Relaxed crystal structures

RbTl3 (P63/mmc), relaxed in r2SCAN:
{"group": "P6_3/mmc", "cell": {"a": 8.209, "c": 5.253}, "sites": [["Rb", "2c", "1/3", "2/3", 0.25], ["Tl", "6h", 0.8643, 0.7286, 0.25]]}

RbGa3 (I-4m2), relaxed in r2SCAN:
{"group": "I-4m2", "cell": {"a": 6.298, "c": 14.939}, "sites": [["Rb", "2a", 0, 0, 0], ["Rb", "4f", 0, 0.5, 0.3724], ["Ga", "2b", 0, 0, 0.5], ["Ga", "8i", 0.2072, 0, 0.2236], ["Ga", "8i", 0.3067, 0, 0.391]]}

RbSn (C2/c), relaxed in r2SCAN:
{"group": "C2/c", "cell": {"a": 14.866, "b": 7.655, "c": 13.778, "beta": 115.69}, "sites": [["Rb", "8f", 0.3597, 0.6673, 0.3533], ["Rb", "8f", 0.6426, 0.918, 0.4622], ["Sn", "8f", 0.4288, 0.1732, 0.3018], ["Sn", "8f", 0.5877, 0.4373, 0.3572]]}

RbPb (C2/c), relaxed in r2SCAN:
{"group": "C2/c", "cell": {"a": 15.003, "b": 7.777, "c": 13.952, "beta": 115.27}, "sites": [["Rb", "8f", 0.3608, 0.6668, 0.3533], ["Rb", "8f", 0.6423, 0.9219, 0.4588], ["Pb", "8f", 0.4252, 0.1702, 0.304], ["Pb", "8f", 0.5905, 0.4413, 0.3608]]}

RbLiSn2 (Fd-3m), relaxed in r2SCAN:
{"group": "Fd-3m", "origin": 2, "cell": {"a": 13.227}, "sites": [["Li", "16c", 0, 0, 0], ["Rb", "16d", 0.5, 0.5, 0.5], ["Sn", "32e", 0.2051, 0.2051, 0.2051]]}

RbSn (P42/nnm), relaxed in r2SCAN:
{"group": "P4_2/nnm", "origin": 2, "cell": {"a": 8.983, "c": 10.987}, "sites": [["Rb", "4c", 0.25, 0.25, 0.25], ["Rb", "4e", 0, 0, 0.5], ["Sn", "8m", 0.1341, 0.8659, 0.1514]]}

RbSn (P42/nmc), relaxed in r2SCAN:
{"group": "P4_2/nmc", "origin": 2, "cell": {"a": 9.559, "c": 7.772}, "sites": [["Rb", "8g", 0.25, 0.0331, 0.1402], ["Sn", "8g", 0.25, 0.5921, 0.6218]]}

CsRbSn2 (C2/c), relaxed in r2SCAN:
{"group": "C2/c", "cell": {"a": 15.115, "b": 7.78, "c": 14.111, "beta": 114.87}, "sites": [["Rb", "8f", 0.3596, 0.6538, 0.3496], ["Cs", "8f", 0.6445, 0.9179, 0.4694], ["Sn", "8f", 0.4257, 0.1655, 0.2942], ["Sn", "8f", 0.5817, 0.4263, 0.3572]]}

Cs3RbSn4 (R3m), relaxed in r2SCAN:
{"group": "R3m", "cell": {"a": 10.446, "c": 12.906}, "sites": [["Sn", "3a", 0, 0, 0.14], ["Sn", "9b", 0.9048, 0.0952, 0.9533], ["Rb", "3a", 0, 0, 0.7089], ["Cs", "9b", 0.2014, 0.7986, 0.1063]]}

Cs3RbSn4 (Cc), relaxed in r2SCAN:
{"group": "Cc", "cell": {"a": 15.305, "b": 7.847, "c": 14.199, "beta": 115.16}, "sites": [["Rb", "4a", 0.3596, 0.6542, 0.3496], ["Cs", "4a", 0.6399, 0.6676, 0.1467], ["Cs", "4a", 0.6439, 0.9157, 0.4662], ["Cs", "4a", 0.3553, 0.9208, 0.032], ["Sn", "4a", 0.4293, 0.1673, 0.2965], ["Sn", "4a", 0.5725, 0.173, 0.2034], ["Sn", "4a", 0.5795, 0.4321, 0.3529], ["Sn", "4a", 0.4145, 0.4251, 0.142]]}

Cs3RbSn4 (P21/m), relaxed in r2SCAN:
{"group": "P2_1/m", "cell": {"a": 9.912, "b": 9.786, "c": 7.942, "beta": 90.96}, "sites": [["Cs", "4f", 0.2518, 0.0392, 0.1429], ["Cs", "2e", 0.0317, 0.25, 0.6432], ["Rb", "2e", 0.4688, 0.25, 0.6379], ["Sn", "4f", 0.2621, 0.5954, 0.6252], ["Sn", "2e", 0.5952, 0.25, 0.1129], ["Sn", "2e", 0.8975, 0.25, 0.1335]]}

Cs2RbLiSn4 (Cmcm), relaxed in r2SCAN:
{"group": "Cmcm", "cell": {"a": 13.196, "b": 13.293, "c": 8.307}, "sites": [["Li", "4a", 0, 0, 0], ["Rb", "4c", 0, 0.543, 0.25], ["Cs", "8g", 0.2918, 0.3354, 0.25], ["Sn", "8f", 0, 0.2626, 0.0734], ["Sn", "8g", 0.1151, 0.109, 0.25]]}
